Relaxed surfaces of Ti8CN7 (Fm-3m)

Miller indices refer to the conventional cell with roughly a = 8.5 Å. A slab's termination, or an adsorbate's site, needn't be the most stable one. Unless it was free, the lattice is the bulk crystal's, which may come from another functional.

A (100) slab with H added as an adsorbate (2 C, 1 H, 14 N and 16 Ti atoms), relaxed in RPBE with the first 16 atoms held:
33
Lattice="6.0592 0 0 0 6.0592 0 0 0 21.1478" pbc="T T F"
N 1.508 1.508 6.074
N 4.552 1.508 6.074
N 1.508 4.552 6.074
N 4.552 4.552 6.074
Ti 3.03 3.03 6.228
Ti 0 0 6.263
Ti 3.03 0 6.259
Ti 0 3.03 6.259
N 0 0 8.263
N 3.03 0 8.263
Ti 1.53 1.53 8.263
Ti 4.529 1.53 8.263
N 0 3.03 8.263
C 3.03 3.03 8.263
Ti 1.53 4.529 8.263
Ti 4.529 4.529 8.263
Ti 0.002 0 10.335
Ti 3.032 0.001 10.333
Ti 6.056 3.029 10.333
N 1.513 1.513 10.423
N 4.547 1.512 10.424
Ti 3.032 3.029 10.37
N 1.513 4.545 10.423
N 4.547 4.547 10.424
Ti 4.515 1.538 12.404
Ti 1.541 1.55 12.394
Ti 1.543 4.51 12.393
Ti 4.512 4.521 12.402
N 3.025 0 12.521
N 6.058 3.031 12.522
N 3.029 3.03 12.65
C 6.05 0.001 12.798
H 0.188 6.026 13.907

A (100) slab with H added as an adsorbate (2 C, 1 H, 14 N and 16 Ti atoms), relaxed in RPBE with the first 16 atoms held:
33
Lattice="6.0592 0 0 0 6.0592 0 0 0 21.1478" pbc="T T F"
C 0 0 6.004
N 3.03 3.03 6.038
N 3.03 0 6.094
N 0 3.03 6.094
Ti 1.508 1.508 6.225
Ti 4.552 1.508 6.225
Ti 1.508 4.552 6.225
Ti 4.552 4.552 6.225
Ti 0 0 8.221
Ti 3.03 0 8.242
N 1.515 1.515 8.242
N 4.544 1.515 8.242
Ti 0 3.03 8.242
N 1.515 4.544 8.242
N 4.544 4.544 8.242
Ti 3.03 3.03 8.263
Ti 1.505 1.557 10.344
Ti 4.554 1.557 10.344
Ti 1.505 4.502 10.344
Ti 4.554 4.502 10.344
N 0 0 10.429
N 3.03 0 10.408
N 0 3.03 10.393
C 3.03 3.03 10.411
Ti 0.001 0 12.398
Ti 3.03 0 12.366
Ti 3.029 3.03 12.429
N 1.52 1.497 12.533
N 4.539 1.497 12.534
N 1.52 4.562 12.533
N 4.539 4.562 12.534
Ti 6.058 3.03 12.625
H 0.001 3.03 14.387

A (100) slab with H added as an adsorbate (2 C, 1 H, 14 N and 16 Ti atoms), relaxed in RPBE with the first 16 atoms held:
33
Lattice="6.0592 0 0 0 6.0592 0 0 0 21.1478" pbc="T T F"
N 1.508 1.508 6.074
N 4.552 1.508 6.074
N 1.508 4.552 6.074
N 4.552 4.552 6.074
Ti 3.03 3.03 6.228
Ti 0 0 6.263
Ti 3.03 0 6.259
Ti 0 3.03 6.259
N 0 0 8.263
N 3.03 0 8.263
Ti 1.53 1.53 8.263
Ti 4.529 1.53 8.263
N 0 3.03 8.263
C 3.03 3.03 8.263
Ti 1.53 4.529 8.263
Ti 4.529 4.529 8.263
N 1.514 1.514 10.432
N 4.545 1.514 10.438
Ti 3.061 3.061 10.371
Ti 6.028 3.062 10.35
N 1.514 4.545 10.438
N 4.544 4.544 10.419
Ti 3.062 6.028 10.35
Ti 6.026 6.026 10.374
Ti 1.512 1.512 12.396
Ti 4.552 1.511 12.431
Ti 1.511 4.552 12.431
N 3.025 0.008 12.517
N 0.008 3.025 12.517
C 0.012 0.012 12.61
N 3.014 3.014 12.562
Ti 4.55 4.55 12.675
H 4.494 4.494 14.431

A (100) slab (3 C, 21 N and 24 Ti atoms), relaxed in r2SCAN with the first 16 atoms held:
48
Lattice="6.0017 0 0 0 6.0017 0 0 0 25.3306" pbc="T T F"
N 0 0 11.594
N 3.001 0 11.594
Ti 1.515 1.515 11.594
Ti 4.486 1.515 11.594
N 0 3.001 11.594
C 3.001 3.001 11.594
Ti 1.515 4.486 11.594
Ti 4.486 4.486 11.594
Ti 0 0 13.737
Ti 3.001 0 13.716
N 1.5 1.5 13.716
N 4.501 1.5 13.716
Ti 0 3.001 13.716
Ti 3.001 3.001 13.695
N 1.5 4.501 13.716
N 4.501 4.501 13.716
C 0 0 7.268
N 3.001 0 7.347
N 0 3.001 7.347
N 3.001 3.001 7.308
Ti 1.495 1.495 7.471
Ti 4.507 1.495 7.471
Ti 1.495 4.507 7.471
Ti 4.507 4.507 7.471
Ti 0 0 9.492
Ti 3.001 0 9.495
N 1.499 1.499 9.461
N 4.502 1.499 9.461
Ti 0 3.001 9.495
Ti 3.001 3.001 9.501
N 1.499 4.502 9.461
N 4.502 4.502 9.461
N 3.001 0 15.841
Ti 1.479 1.479 15.814
Ti 4.523 1.479 15.814
N 0 3.001 15.841
Ti 1.479 4.523 15.814
Ti 4.523 4.523 15.814
C 0 0 15.851
N 3.001 3.001 15.867
Ti 3.001 0 17.823
Ti 0 3.001 17.823
Ti 3.001 3.001 17.831
Ti 0 0 17.862
N 1.508 1.508 17.996
N 4.494 1.508 17.996
N 1.508 4.494 17.996
N 4.494 4.494 17.996
